Relaxed crystal structures

CaTi2N3 (Immm), relaxed in r2SCAN:
{"group": "Immm", "cell": {"a": 3.052, "b": 4.498, "c": 9.445}, "sites": [["Ca", "2a", 0, 0, 0], ["Ti", "4i", 0, 0, 0.3329], ["N", "2d", 0.5, 0, 0.5], ["N", "4j", 0.5, 0, 0.1893]]}

Hf2TiN2 (R3m), relaxed in r2SCAN:
{"group": "R3m", "cell": {"a": 3.151, "c": 22.69}, "sites": [["Hf", "3a", 0, 0, 0], ["Hf", "3a", 0, 0, 0.2157], ["Ti", "3a", 0, 0, 0.7761], ["N", "3a", 0, 0, 0.39], ["N", "3a", 0, 0, 0.6092]]}
